Relaxed structures from a DFT study of one W atom on free-standing monolayer h-BN with a four-atom hole (one N and its three neighbours)

They can include metastable forms and reference structures, such as a clean host or a free molecule. Learned potentials proposed many of the starting structures, and made any amorphous part.

A slab (B33N35W, net moment 2 μB), relaxed in r2SCAN+rVV10:
69
Lattice="14.9964 0 0 -7.4982 12.9873 0 0 0 14" pbc="T T F"
N 1.313 2.303 6.604
B 0.05 2.827 6.982
B 2.535 2.911 6.95
N 2.519 4.36 7.016
B 1.248 5.043 7.049
N 0.013 4.304 7.054
B 3.762 5.063 7.122
N 1.226 6.487 7.133
N -1.077 1.978 7.219
N 3.748 2.186 7.192
B 5.002 2.892 7.243
N 12.545 4.242 7.243
N 5.013 4.339 7.187
B -1.237 5.013 7.164
B 6.263 5.051 7.233
N -1.272 6.475 7.195
N 3.745 6.505 7.166
N 6.252 6.503 7.222
B -2.522 7.211 7.241
B -0.031 7.205 7.189
B 2.473 7.198 7.174
B 4.995 7.219 7.207
B 7.498 7.227 7.241
N 2.452 8.635 7.239
N 4.98 8.667 7.232
N 7.471 8.691 7.238
B 6.232 9.396 7.238
B 3.628 0.751 7.316
N 6.253 2.169 7.334
B 12.64 2.744 7.287
B 10.055 2.845 7.349
B 7.518 2.876 7.332
N 7.518 4.324 7.289
N 10.029 4.295 7.309
B 8.773 5.037 7.288
B 11.287 5.003 7.272
N 8.746 6.496 7.263
N 11.236 6.477 7.256
B 9.982 7.238 7.262
N -2.553 8.669 7.269
N -0.049 8.654 7.252
N 9.932 8.713 7.264
B 3.696 9.335 7.264
B -3.806 9.418 7.282
B -1.303 9.388 7.288
B 1.198 9.368 7.278
B 8.673 9.489 7.258
N -1.313 10.836 7.339
N 1.19 10.815 7.342
N 3.655 10.765 7.328
N -3.831 10.866 7.311
N 6.168 10.857 7.256
N 8.604 10.984 7.276
B 4.871 11.454 7.335
B -5.087 11.636 7.317
B -2.57 11.573 7.347
W 7.154 12.575 7.279
N 4.925 0.026 7.368
N 7.475 0.002 7.384
N 2.339 0.069 7.373
B 6.206 0.726 7.365
B 8.754 0.705 7.386
B 11.327 0.668 7.392
N 8.78 2.147 7.368
N 11.327 2.098 7.364
B -0.058 11.547 7.36
B 2.436 11.525 7.362
N 5.082 12.853 7.396
N 2.524 12.963 7.396

A slab (B33N35W), relaxed in r2SCAN+rVV10:
69
Lattice="14.9964 0 0 -7.4982 12.9873 0 0 0 14" pbc="T T F"
N -6.139 10.837 6.59
N -4.999 8.691 6.835
B 8.742 9.43 6.788
N 12.477 4.35 6.946
B -1.267 5.077 6.945
B 11.227 5.082 6.936
N -3.762 6.524 6.91
N -1.26 6.518 6.943
N 8.724 6.545 6.909
B -2.508 7.242 6.927
B 7.477 7.285 6.933
B 9.983 7.251 6.881
N -2.499 8.684 6.942
N 7.49 8.739 6.908
B -3.748 9.404 6.913
N 9.997 0.047 7.039
N 12.508 0.056 7.012
W 14.417 0.37 6.992
B 8.736 0.763 7.049
B 11.242 0.777 7.016
N 1.121 2.057 6.955
N 8.72 2.207 7.029
N 11.22 2.207 6.993
N 13.724 2.177 6.974
B 2.393 2.811 7
B -0.015 2.912 6.962
B 4.949 2.908 7.049
B 7.462 2.928 7.032
B 9.963 2.933 6.993
B 12.468 2.907 6.97
N 2.452 4.301 6.977
N -0.023 4.355 6.953
N 4.965 4.355 7.005
N 7.467 4.373 6.991
N 9.97 4.372 6.957
B 1.233 5.064 6.963
B 3.708 5.06 6.99
B 6.215 5.096 6.99
B 8.716 5.1 6.952
N 1.243 6.515 6.97
N 3.738 6.525 6.989
N 6.231 6.548 6.975
B -0.004 7.239 6.966
B 2.492 7.246 6.989
B 4.992 7.284 6.988
N 0.001 8.685 6.991
N 2.502 8.694 7.008
N 5.022 8.75 7.002
B -1.248 9.406 6.992
B 1.252 9.412 7.014
B 3.753 9.428 7.016
B 6.284 9.546 6.981
N -3.737 10.842 6.996
N -1.248 10.85 7.044
N 1.248 10.86 7.039
N 3.742 10.871 7.027
N 6.3 11.02 7.028
B -5.005 11.574 6.999
B 2.495 11.586 7.038
B 4.998 11.583 7.021
N 7.49 0.036 7.076
B 6.234 0.756 7.106
N 3.695 2.169 7.076
N 6.215 2.199 7.075
B -2.497 11.571 7.076
B -0.003 11.579 7.058
N 4.994 0.023 7.155
B 3.725 0.74 7.203
N -4.932 12.924 7.41

A slab (B33N35W, net moment 2 μB), relaxed in r2SCAN+rVV10:
69
Lattice="14.9964 0 0 -7.4982 12.9873 0 0 0 14" pbc="T T F"
N 4.826 12.983 6.589
B 11.188 0.752 6.936
N 9.941 0.013 7.004
N 3.745 10.858 7.045
B 2.487 11.558 7.036
B 5.006 11.629 6.975
B 8.711 0.738 7.12
N 1.248 10.817 7.118
N 7.471 0.003 7.169
B 6.229 0.728 7.223
N 6.22 2.175 7.247
N 8.713 2.184 7.19
N 11.21 2.164 7.176
B 7.472 2.91 7.25
B 9.972 2.897 7.236
B 2.495 7.209 7.236
N 0.008 8.629 7.23
N 2.508 8.66 7.184
N 5.031 8.756 7.249
B 1.254 9.369 7.173
B 3.756 9.422 7.159
N -1.226 10.805 7.232
N 6.304 11.08 7.221
B 0.009 11.542 7.167
B 3.725 0.711 7.267
N 1.163 1.971 7.285
N 3.716 2.137 7.268
B -0.054 2.775 7.31
B 2.424 2.778 7.276
B 12.514 2.777 7.298
B 4.971 2.892 7.271
N -0.016 4.248 7.297
N 2.466 4.257 7.276
N 4.979 4.338 7.291
N 9.973 4.342 7.328
N 12.492 4.263 7.346
N 7.474 4.361 7.307
B -1.258 4.986 7.325
B 1.226 4.994 7.276
B 3.718 5.037 7.279
B 11.246 5.023 7.349
B 6.229 5.091 7.312
B 8.729 5.085 7.338
N -1.249 6.444 7.314
N 1.248 6.453 7.257
N 3.75 6.504 7.266
N 6.243 6.55 7.329
B -2.492 7.175 7.339
B 0 7.176 7.267
B 5.001 7.286 7.284
N -2.482 8.622 7.324
B -1.234 9.352 7.261
B 6.28 9.588 7.294
N -3.672 10.782 7.334
B -2.453 11.532 7.27
W -6.988 12.908 7.287
N -5.006 12.913 7.288
N -2.516 12.979 7.253
N 13.749 2.001 7.357
N 8.728 6.542 7.375
N 11.239 6.484 7.368
B 9.99 7.241 7.382
B 7.486 7.298 7.362
N -5.009 8.703 7.396
N 7.497 8.774 7.375
B -3.72 9.346 7.356
B 8.735 9.487 7.401
N -6.193 10.974 7.411
B -4.876 11.491 7.355

A slab (B33N35W), relaxed in r2SCAN+rVV10:
69
Lattice="14.9964 0 0 -7.4982 12.9873 0 0 0 14" pbc="T T F"
N 2.512 0.089 6.645
N 5.002 0.032 6.812
B 3.74 0.776 6.819
N 7.506 0.006 6.858
B 6.257 0.742 6.856
B 8.765 0.719 6.872
B 11.295 0.684 6.878
N 11.314 2.111 6.905
N 6.29 2.187 6.911
N 8.792 2.164 6.896
B 7.539 2.902 6.935
B 10.053 2.87 6.922
N -1.287 10.832 6.889
N 1.2 10.807 6.93
N -3.802 10.889 6.897
B -0.038 11.547 6.885
B 2.435 11.525 6.927
B -2.534 11.58 6.853
B -5.067 11.677 6.861
N 5.029 12.866 6.888
N 2.519 12.967 6.875
N -1.103 1.932 7.013
N 3.805 2.198 7
B 12.621 2.744 6.967
B 5.042 2.912 7
N -2.446 4.236 7.001
N 10.036 4.319 6.969
N 7.536 4.352 7.002
B 11.295 5.019 6.991
B 8.783 5.072 7.004
N -3.75 6.494 7.006
N -1.256 6.457 7.041
N 8.758 6.533 7.041
B -2.504 7.213 7.006
B 9.993 7.274 7.02
N -0.034 8.64 7.004
N -2.536 8.673 6.969
N -5.053 8.753 7.011
B -3.787 9.441 6.957
B -1.283 9.384 6.952
B 1.21 9.358 7.003
B 8.686 9.56 7.043
N 3.648 10.765 7.003
N -6.377 11.068 6.996
B 4.853 11.461 7.004
W 7.036 12.723 7.003
B 0.081 2.762 7.144
N 0.03 4.252 7.11
N 5.038 4.355 7.089
B -1.216 4.989 7.052
B 3.77 5.049 7.145
B 6.282 5.08 7.068
N 1.238 6.458 7.116
N 3.757 6.499 7.145
N 6.269 6.533 7.109
B -0.014 7.186 7.056
B 2.482 7.182 7.119
B 5.005 7.233 7.132
B 7.511 7.273 7.086
N 2.46 8.624 7.074
N 4.99 8.687 7.131
N 7.485 8.745 7.103
B 3.699 9.335 7.077
B 6.239 9.442 7.129
N 6.158 10.912 7.12
B 2.541 2.851 7.181
N 2.527 4.317 7.189
B 1.262 5.004 7.151
N 1.332 2.13 7.355

A slab (B33N35W, net moment 2 μB), relaxed in r2SCAN+rVV10:
69
Lattice="14.9964 0 0 -7.4982 12.9873 0 0 0 14" pbc="T T F"
N -6.163 10.678 6.608
N 10.01 8.607 7.024
B 8.747 9.316 6.956
B -5.079 11.511 6.986
B 9.998 7.178 7.131
N -2.498 8.663 7.139
B -3.759 9.365 7.056
N -3.782 10.804 7.06
N 11.285 2.152 7.241
B 10.004 2.861 7.246
B 12.515 2.873 7.239
N -2.487 4.322 7.236
N 10 4.302 7.229
B 8.737 5.018 7.24
B 11.248 5.033 7.213
N -1.25 6.527 7.242
N 8.745 6.457 7.195
N 11.255 6.472 7.174
B -2.506 7.228 7.18
B 7.497 7.19 7.248
N 7.513 8.629 7.196
B -1.247 9.392 7.193
N -1.259 10.832 7.198
B -2.542 11.532 7.168
B 0.004 11.546 7.243
N -5.251 12.911 7.22
N -2.603 12.969 7.245
N 10.073 0.01 7.265
N 12.705 0.024 7.276
W -0.19 0.485 7.277
B 3.55 0.649 7.288
B 6.183 0.691 7.274
B 8.772 0.704 7.264
B 11.375 0.712 7.259
N 6.199 2.135 7.312
N 8.747 2.145 7.267
N -1.184 2.198 7.254
B 4.93 2.838 7.35
B 7.47 2.852 7.292
B -0.018 3.023 7.331
N 7.48 4.295 7.293
N -0.007 4.42 7.325
B 6.226 5.02 7.335
B -1.266 5.1 7.265
N 1.268 6.53 7.34
N 6.246 6.468 7.336
B 0.012 7.246 7.278
N 0.017 8.683 7.253
N 2.538 8.687 7.337
B 1.28 9.402 7.287
B 3.805 9.407 7.345
B 6.33 9.45 7.317
N 1.282 10.845 7.27
N 3.823 10.852 7.31
B 2.557 11.555 7.282
B 5.118 11.555 7.317
N -0.012 12.986 7.258
N 1.088 2.14 7.391
N 3.647 2.109 7.363
B 2.409 2.825 7.389
N 2.462 4.301 7.392
N 4.963 4.291 7.368
B 3.727 5.034 7.384
B 1.261 5.096 7.358
N 3.758 6.494 7.381
B 2.526 7.244 7.357
B 5.02 7.23 7.364
N 5.054 8.689 7.366
N 6.384 10.908 7.371
